Relaxed structures: P63/mmc Ti2GaC(10-10) on Imma BaAg2(011)

2 cells of Ti2GaC(10-10) on 3 of BaAg2(011), with [1-210] along [11-1]; the film is strained by +4.2% and +0.9% in the plane and −1.1% along its normal. The learned potential PET-MAD placed the film on the substrate, for up to three pairs of terminations. DFT then relaxed up to 6 Å on each side of the interface, with the rest of the substrate held and the rest of the film rigid, and the same atoms of each slab alone.

The interface (24 Ag, 12 Ba, 20 C, 20 Ga and 40 Ti atoms), relaxed in r2SCAN+rVV10:
116
Lattice="2.4748 5.7813 0 -12.3739 5.7813 0 0 0 38.4" pbc="T T F"
Ba 0.002 2.184 7.249
Ba -7.422 7.965 7.249
Ba -2.473 7.965 7.249
Ag -9.895 5.672 7.684
Ag -4.946 5.672 7.684
Ag 0.004 5.672 7.684
Ag -7.42 4.563 8.301
Ag -2.47 4.563 8.301
Ag -9.895 10.345 8.301
Ag -2.471 2.035 9.608
Ag -9.896 7.817 9.608
Ag -4.946 7.817 9.608
Ag 0.003 0.983 10.588
Ag -7.421 6.764 10.588
Ag -2.472 6.764 10.588
Ba -4.952 4.423 10.707
Ba -0.002 4.423 10.707
Ba -7.427 10.204 10.707
Ag -2.465 5.258 12.871
Ag -9.77 11.063 13.044
Ba -2.439 1.878 13.058
Ag -7.483 5.419 13.244
Ba -4.907 7.651 13.235
Ba -9.966 7.631 13.299
Ag 0.216 4.474 14.121
Ag -7.385 9.885 14.072
Ag -5.128 4.249 14.199
Ag -7.523 7.532 15.709
Ba -2.409 4.467 15.877
Ag 0.201 2.525 16.069
Ag -2.721 7.957 16.095
Ag 0.497 6.475 16.154
Ag -5.169 6.189 16.352
Ba -9.378 10.324 16.711
Ba -7.826 4.181 16.876
Ga -1.068 7.227 18.133
Ag -8.306 7.429 18.485
Ti -0.869 1.92 18.586
Ti -4.92 3.82 18.631
Ti 0.305 4.815 18.647
Ti -3.707 6.724 18.604
Ga -2.301 4.301 18.887
C 0.875 2.885 19.245
C -5.461 5.751 19.25
C 2.101 5.751 19.252
C -4.215 8.667 19.273
Ti -11.117 6.777 20.188
Ti -5.843 7.644 20.194
Ti -9.895 9.639 20.225
Ti -7.046 4.772 20.254
Ga -1.612 5.947 20.641
Ga -2.973 2.684 20.655
Ti -0.272 3.368 21.082
Ti -4.304 5.266 21.086
Ti 1.043 6.227 21.101
Ti -3.146 8.185 21.106
Ga -7.226 10.128 21.061
Ga -8.496 7.156 21.159
C 0.218 1.431 21.953
C -6.012 4.314 21.975
C 1.444 4.313 21.965
C -4.797 7.2 21.957
Ti -6.428 6.218 22.827
Ti -10.519 8.194 22.822
Ti -5.206 9.109 22.834
Ti -9.266 11.082 22.828
Ga -2.286 4.317 22.925
Ga -1.049 7.203 23.018
Ti -0.862 1.885 23.72
Ti -4.946 3.851 23.718
Ti 0.375 4.776 23.72
Ga -9.088 5.766 23.714
Ti -3.709 6.742 23.718
Ga -7.851 8.656 23.714
C 0.809 2.865 24.591
C -5.379 5.759 24.587
C 2.046 5.756 24.591
C -4.141 8.649 24.587
Ga -2.901 2.875 25.468
Ti -7.051 4.779 25.458
Ga -1.664 5.766 25.468
Ti -11.133 6.738 25.46
Ti -5.814 7.669 25.458
Ti -9.896 9.629 25.46
Ti -0.245 3.317 26.338
Ti -4.325 5.308 26.337
Ti 0.992 6.208 26.338
Ga -8.47 7.206 26.31
Ti -3.088 8.199 26.337
Ga -7.233 10.097 26.31
C 0.178 1.407 27.208
C -5.985 4.329 27.204
C 1.416 4.297 27.208
C -4.747 7.22 27.204
Ti -6.445 6.258 28.041
Ti -10.497 8.148 28.04
Ti -5.208 9.149 28.041
Ti -9.26 11.039 28.04
Ga -2.281 4.322 28.098
Ga -1.044 7.212 28.098
Ga -9.088 5.757 28.776
Ga -7.851 8.648 28.776
Ti -0.832 1.839 28.955
Ti -4.972 3.897 28.95
Ti 0.405 4.73 28.955
Ti -3.735 6.788 28.95
C 0.811 2.824 29.883
C 2.048 5.715 29.883
C -5.376 5.801 29.879
C -4.139 8.692 29.879
Ti -7.108 4.858 30.511
Ti -11.065 6.662 30.511
Ti -5.871 7.748 30.511
Ti -9.828 9.552 30.511
Ga -8.468 7.206 31.214
Ga -7.231 10.097 31.214

The strained slab of P63/mmc Ti2GaC(10-10) alone (20 C, 20 Ga and 40 Ti atoms), relaxed in r2SCAN+rVV10:
80
Lattice="2.4748 5.7813 0 -12.3739 5.7813 0 0 0 26.88" pbc="T T F"
Ga -2.276 4.323 6.92
Ga -1.039 7.213 6.919
Ti -0.874 1.945 7.474
Ti -4.916 3.81 7.473
Ti 0.363 4.835 7.474
Ti -3.678 6.701 7.473
C 0.847 2.906 8.123
C -5.4 5.74 8.12
C 2.084 5.796 8.123
C -4.162 8.631 8.121
Ti -7.024 4.744 9.076
Ti -11.141 6.793 9.079
Ti -5.786 7.634 9.076
Ti -9.903 9.683 9.079
Ga -2.895 2.877 9.259
Ga -1.658 5.768 9.259
Ti -4.306 5.271 9.949
Ti -3.069 8.161 9.949
Ti -0.247 3.375 9.951
Ti 0.99 6.266 9.951
Ga -8.464 7.214 9.965
Ga -7.226 10.104 9.965
C 0.204 1.448 10.822
C -5.995 4.307 10.819
C 1.441 4.339 10.822
C -4.758 7.198 10.819
Ga -2.277 4.323 11.713
Ti -6.417 6.218 11.677
Ga -1.04 7.213 11.713
Ti -10.511 8.209 11.679
Ti -5.18 9.109 11.677
Ti -9.273 11.1 11.679
Ti -0.854 1.895 12.574
Ti -4.938 3.86 12.571
Ti 0.383 4.785 12.574
Ga -9.08 5.775 12.567
Ti -3.701 6.751 12.571
Ga -7.842 8.666 12.567
C 0.817 2.875 13.445
C -5.371 5.768 13.441
C 2.054 5.765 13.445
C -4.133 8.659 13.441
Ga -2.893 2.884 14.321
Ti -7.043 4.788 14.312
Ga -1.656 5.775 14.321
Ti -11.125 6.748 14.313
Ti -5.805 7.679 14.312
Ti -9.887 9.638 14.313
Ti -0.237 3.327 15.192
Ti -4.317 5.318 15.191
Ti 1 6.217 15.192
Ga -8.462 7.215 15.164
Ti -3.079 8.208 15.191
Ga -7.225 10.106 15.164
C 0.187 1.416 16.061
C -5.976 4.338 16.057
C 1.424 4.306 16.061
C -4.739 7.229 16.057
Ti -6.437 6.268 16.894
Ti -10.489 8.158 16.894
Ti -5.2 9.158 16.894
Ti -9.251 11.048 16.894
Ga -2.273 4.331 16.952
Ga -1.036 7.222 16.952
Ga -9.08 5.766 17.63
Ga -7.843 8.657 17.63
Ti -0.824 1.848 17.809
Ti -4.964 3.907 17.804
Ti 0.413 4.739 17.809
Ti -3.727 6.797 17.804
C 0.819 2.834 18.736
C 2.057 5.724 18.736
C -5.368 5.811 18.732
C -4.131 8.701 18.732
Ti -7.1 4.867 19.365
Ti -11.057 6.671 19.364
Ti -5.863 7.758 19.365
Ti -9.819 9.562 19.364
Ga -8.46 7.215 20.067
Ga -7.223 10.106 20.067
